Relaxed structures from a DFT study of Se on W's site in free-standing monolayer WSe2 (2H) under 4% biaxial tension

They can include metastable forms and reference structures, such as a clean host or a free molecule. Learned potentials proposed many of the starting structures, and made any amorphous part.

A slab (Se73W35, charge +1, net moment 1 μB), relaxed in rev-vdW-DF2:
108
Lattice="20.6193 0 0 -10.3097 17.8569 0 0 0 19" pbc="T T F"
Se -8.323 16.772 7.83
Se -5.04 16.818 7.844
Se 5.04 16.818 7.843
Se 8.324 16.773 7.83
Se 3.406 1.984 7.895
Se 6.877 1.988 7.866
Se 10.309 1.984 7.858
Se 13.742 1.988 7.865
Se 17.212 1.984 7.893
Se -0.001 2.212 7.865
Se 5.159 4.96 7.861
Se 8.592 4.953 7.864
Se 12.027 4.953 7.863
Se 15.46 4.961 7.861
Se -1.738 5.073 7.85
Se 1.737 5.071 7.851
Se 6.875 7.923 7.861
Se 10.31 7.916 7.86
Se 13.744 7.923 7.861
Se -3.444 7.965 7.857
Se 0 7.981 7.856
Se 3.444 7.965 7.857
Se -5.141 10.891 7.856
Se -1.713 10.918 7.857
Se 1.713 10.918 7.857
Se 5.141 10.891 7.855
Se 8.588 10.88 7.862
Se 12.032 10.88 7.863
Se -6.815 13.816 7.852
Se 6.816 13.817 7.852
Se 10.31 13.843 7.867
Se -3.405 13.864 7.859
Se 0 13.882 7.856
Se 3.405 13.864 7.859
Se -1.692 16.859 7.858
Se 1.691 16.859 7.857
W 10.31 0.003 9.5
W 5.152 2.979 9.501
W 8.598 2.97 9.5
W 12.021 2.97 9.5
W 15.467 2.979 9.499
W -1.692 3.124 9.498
W 1.692 3.123 9.502
W 6.873 5.945 9.5
W 10.309 5.941 9.5
W 13.746 5.945 9.5
W -3.463 6.001 9.5
W 0 6.023 9.5
W 3.463 6.001 9.5
W 5.16 8.927 9.5
W 8.593 8.904 9.5
W 12.026 8.904 9.5
W 15.46 8.927 9.5
W -1.721 8.951 9.5
W 1.721 8.951 9.5
W -3.427 11.889 9.5
W 0 11.908 9.5
W 3.428 11.89 9.5
W 6.853 11.86 9.5
W 10.31 11.86 9.5
W 13.767 11.859 9.5
W -8.5 14.786 9.5
W -5.111 14.843 9.5
W 5.111 14.843 9.499
W 8.502 14.787 9.5
W -1.701 14.874 9.5
W 1.701 14.874 9.5
Se 10.31 16.952 9.5
W -6.71 17.805 9.501
W 6.709 17.806 9.499
W -3.391 17.85 9.501
W 3.391 17.85 9.499
Se 3.407 1.984 11.107
Se 6.877 1.988 11.135
Se 10.31 1.984 11.142
Se 13.742 1.988 11.134
Se 17.213 1.984 11.105
Se 0 2.212 11.135
Se 5.159 4.96 11.139
Se 8.592 4.953 11.137
Se 12.027 4.953 11.136
Se 15.46 4.96 11.139
Se -1.738 5.072 11.149
Se 1.738 5.073 11.15
Se 6.875 7.923 11.139
Se 10.31 7.916 11.14
Se 13.744 7.923 11.139
Se -3.444 7.965 11.143
Se 0 7.981 11.144
Se 3.444 7.965 11.143
Se -5.141 10.891 11.145
Se -1.713 10.918 11.143
Se 1.713 10.918 11.143
Se 5.141 10.891 11.144
Se 8.588 10.88 11.137
Se 12.032 10.88 11.137
Se -6.815 13.816 11.148
Se 6.816 13.817 11.147
Se 10.31 13.843 11.133
Se -3.405 13.864 11.141
Se 0 13.882 11.144
Se 3.405 13.864 11.14
Se -1.691 16.859 11.143
Se 1.692 16.859 11.142
Se -8.324 16.772 11.17
Se -5.04 16.818 11.157
Se 5.04 16.818 11.156
Se 8.324 16.774 11.169

A slab (Se73W35), relaxed in rev-vdW-DF2:
108
Lattice="20.6193 0 0 -10.3097 17.8569 0 0 0 19" pbc="T T F"
Se -6.798 13.818 7.846
Se 6.799 13.818 7.846
Se -8.309 16.781 7.829
Se 8.309 16.782 7.829
Se 3.417 1.992 7.89
Se 6.882 1.986 7.865
Se 10.309 1.986 7.862
Se 13.737 1.986 7.864
Se 17.202 1.992 7.89
Se 0 2.174 7.872
Se 5.158 4.963 7.864
Se 8.593 4.957 7.862
Se 12.026 4.958 7.862
Se 15.461 4.963 7.864
Se -1.736 5.054 7.857
Se 1.736 5.054 7.857
Se 6.873 7.927 7.862
Se 10.31 7.926 7.863
Se 13.746 7.927 7.862
Se -3.441 7.963 7.854
Se 0 7.974 7.855
Se 3.441 7.963 7.854
Se -5.137 10.892 7.858
Se -1.71 10.912 7.856
Se 1.71 10.913 7.856
Se 5.137 10.892 7.858
Se 8.588 10.893 7.863
Se 12.032 10.893 7.863
Se -3.398 13.861 7.856
Se 0 13.878 7.857
Se 3.398 13.861 7.856
Se 10.31 13.868 7.882
Se -5.032 16.823 7.856
Se 5.032 16.823 7.856
Se -1.684 16.854 7.853
Se 1.684 16.854 7.853
W 5.157 2.977 9.499
W 8.595 2.976 9.499
W 12.024 2.976 9.498
W 15.462 2.978 9.498
W -1.694 3.091 9.499
W 1.694 3.09 9.499
W 6.876 5.948 9.499
W 10.31 5.946 9.499
W 13.743 5.948 9.498
W -3.459 6.003 9.499
W 0 6.018 9.499
W 3.459 6.003 9.499
W -5.154 8.926 9.499
W -1.72 8.946 9.499
W 1.72 8.946 9.499
W 5.155 8.926 9.499
W 8.59 8.915 9.499
W 12.03 8.915 9.499
W -6.848 11.867 9.499
W -3.419 11.889 9.499
W 0 11.902 9.499
W 3.419 11.889 9.499
W 6.848 11.867 9.499
W 10.31 11.872 9.499
W -8.459 14.807 9.5
W -5.098 14.835 9.499
W 5.098 14.835 9.499
W 8.46 14.807 9.5
W -1.699 14.872 9.499
W 1.7 14.872 9.498
Se 10.309 16.875 9.502
W -6.718 17.819 9.499
W -3.369 17.849 9.499
W 3.369 17.849 9.498
W 6.718 17.82 9.499
W 0 17.854 9.498
Se 3.417 1.992 11.108
Se 6.882 1.986 11.133
Se 10.31 1.986 11.135
Se 13.737 1.986 11.133
Se 17.202 1.992 11.108
Se 0 2.175 11.126
Se 5.158 4.963 11.134
Se 8.593 4.957 11.135
Se 12.026 4.957 11.135
Se 15.461 4.963 11.133
Se -1.736 5.055 11.14
Se 1.736 5.054 11.14
Se 6.873 7.927 11.135
Se 10.31 7.926 11.134
Se 13.746 7.927 11.135
Se -3.441 7.963 11.143
Se 0 7.974 11.142
Se 3.441 7.963 11.143
Se -5.137 10.892 11.14
Se -1.71 10.912 11.142
Se 1.71 10.913 11.142
Se 5.137 10.892 11.139
Se 8.588 10.892 11.135
Se 12.032 10.892 11.135
Se -3.397 13.861 11.142
Se 0 13.878 11.14
Se 3.398 13.861 11.141
Se 10.31 13.868 11.117
Se -5.032 16.823 11.142
Se 5.031 16.824 11.141
Se -1.684 16.854 11.144
Se 1.684 16.854 11.144
Se -6.797 13.817 11.153
Se 6.798 13.818 11.152
Se -8.307 16.781 11.171
Se 8.307 16.782 11.171

A slab (Se73W35, charge -1, net moment 1 μB), relaxed in rev-vdW-DF2:
108
Lattice="20.6193 0 0 -10.3097 17.8569 0 0 0 19" pbc="T T F"
Se -8.319 16.792 7.818
Se -5.04 16.82 7.85
Se 8.32 16.792 7.818
Se 3.415 1.996 7.888
Se 6.879 1.979 7.869
Se 10.31 1.982 7.866
Se 13.741 1.979 7.869
Se 17.204 1.996 7.889
Se 0 2.169 7.862
Se -1.732 5.044 7.86
Se 1.732 5.044 7.86
Se 5.156 4.962 7.869
Se 8.592 4.956 7.865
Se 12.028 4.956 7.865
Se 15.464 4.962 7.869
Se 6.873 7.93 7.864
Se 10.31 7.928 7.866
Se 13.746 7.93 7.864
Se -3.439 7.962 7.856
Se 0 7.972 7.859
Se 3.439 7.962 7.856
Se -5.137 10.895 7.861
Se -1.71 10.913 7.857
Se 1.71 10.913 7.857
Se 5.137 10.895 7.861
Se 8.589 10.899 7.865
Se 12.03 10.899 7.865
Se -6.801 13.825 7.851
Se 6.801 13.825 7.851
Se -3.398 13.862 7.857
Se 0 13.876 7.859
Se 3.398 13.862 7.857
Se 10.31 13.883 7.885
Se 5.04 16.821 7.85
Se -1.687 16.851 7.855
Se 1.687 16.851 7.855
W 5.155 2.974 9.5
W 8.593 2.973 9.5
W 12.026 2.973 9.5
W 15.465 2.974 9.5
W -1.706 3.083 9.5
W 1.706 3.083 9.5
W 10.31 5.945 9.5
W -3.451 6.004 9.5
W 0 6.013 9.5
W 3.451 6.004 9.5
W 6.876 5.951 9.5
W 13.743 5.951 9.5
W -5.154 8.927 9.5
W -1.72 8.948 9.5
W 1.72 8.948 9.5
W 5.153 8.927 9.5
W 8.589 8.919 9.5
W 12.03 8.919 9.5
W -6.849 11.87 9.5
W -3.417 11.89 9.5
W 0 11.901 9.5
W 3.417 11.891 9.5
W 6.849 11.87 9.5
W 10.31 11.883 9.5
W -8.46 14.825 9.5
W -5.095 14.838 9.5
W 5.095 14.838 9.5
W 8.46 14.825 9.5
W -1.699 14.87 9.5
W 1.699 14.87 9.5
Se 10.31 16.898 9.501
W -6.705 17.83 9.5
W -3.376 17.837 9.5
W 0 17.848 9.5
W 3.376 17.837 9.5
W 6.705 17.829 9.5
Se 3.416 1.996 11.111
Se 6.879 1.979 11.13
Se 10.31 1.982 11.133
Se 13.741 1.979 11.131
Se 17.204 1.996 11.111
Se 0 2.169 11.137
Se -1.732 5.044 11.14
Se 1.732 5.044 11.14
Se 5.156 4.962 11.131
Se 8.592 4.956 11.134
Se 12.028 4.956 11.134
Se 15.464 4.962 11.131
Se 6.873 7.93 11.135
Se 10.31 7.928 11.133
Se 13.746 7.93 11.135
Se -3.439 7.962 11.143
Se 0 7.972 11.141
Se 3.439 7.962 11.143
Se -5.137 10.895 11.139
Se -1.71 10.913 11.142
Se 1.71 10.913 11.142
Se 5.137 10.895 11.139
Se 8.589 10.899 11.134
Se 12.03 10.899 11.134
Se -6.801 13.825 11.148
Se 6.8 13.825 11.148
Se -3.398 13.862 11.142
Se 0 13.876 11.14
Se 3.398 13.862 11.142
Se 10.31 13.883 11.114
Se -5.04 16.821 11.149
Se 5.04 16.821 11.149
Se -1.687 16.851 11.144
Se 1.687 16.851 11.144
Se -8.319 16.792 11.182
Se 8.319 16.792 11.182
